CdZrSeO6 (P312)

CdZrSeO6 was built from CdTiTeO6 (P312; itself a constructed crystal) by replacing Te by Se, then replacing Ti by Zr.

Method
Structure relaxed by HSE06 in our DFT code. Relaxed separately: r2SCAN (our DFT code), the machine-learned potential MACE-MPA-0 and LAK (VASP).

Computing times, on virtual CPUs of a shared AMD EPYC server
Method | k-points | One run
HSE06 (our DFT code) | 6×6×5 | 91 s on 2 CPUs
r2SCAN (our DFT code) | 6×6×5 | 39 s on 1 CPU
LAK (VASP) | 6×6×5 | not given
B1WC (VASP) | 3×3×3 | not given
G0W0@r2SCAN (VASP) | 4×4×4 | not given
evGW0@r2SCAN (VASP) | 3×3×3 | not given
MACE-MPA-0 | n/a | under 1 s on 1 CPU
One run is the wall time to compute the 9-atom cell from scratch, at fixed geometry with those k-points, plus any analysis of its bands, orbitals and charges, which differs between methods. Semilocal runs correct the energies, forces and stresses of B1WC (VASP) for a coarse k-mesh, and a single run's time leaves them out.

Structure
The crystal is trigonal (P312). Its primitive cell in extended XYZ format, in Å:
9
Lattice="5.1936 0 0 -2.5968 4.4978 0 0 0 4.7713" pbc="T T T"
O 1.916 0.187 1.372
O 4.074 1.566 1.372
O 1.8 2.745 1.372
O 3.393 2.745 3.399
O 3.277 0.187 3.399
O 1.12 1.566 3.399
Zr 0 2.999 2.386
Cd 0 0 0
Se 2.597 1.499 2.386

Zr has 6 O at 2.08 Å; Cd has 6 O at 2.36 Å; Se has 6 O at 1.79 Å.

Properties
Property | HSE06 | r2SCAN | MACE-MPA-0 | LAK
Band gap (eV) | 3.12 | 1.80 | n/a | 1.83
Formation energy (eV/atom) | −1.594 | −1.711 | −1.691 | −1.822
Volume per atom (Å³) | 12.38 | 12.38 | 12.95 | 12.69
Bulk modulus (GPa) | n/a | n/a | 94 | n/a
Harmonic-mean electron mass (m_e) | n/a | 0.372 | n/a | 0.367
Harmonic-mean hole mass (m_e) | n/a | n/a | n/a | 2.89

In HSE06 the gap is indirect. The self-consistent evGW0@r2SCAN in the program VASP gives a band gap of 3.50 eV. HLE16 in the program VASP disagrees on the harmonic-mean electron mass, giving 0.556 m_e. Local-orbital LDA in the program CP2K disagrees on the bulk modulus, giving 131 GPa.

Stability
At 0 K, HSE06 finds no imaginary vibration at the zone centre, though PBEsol in the program VASP finds a vibration that is very soft or unstable.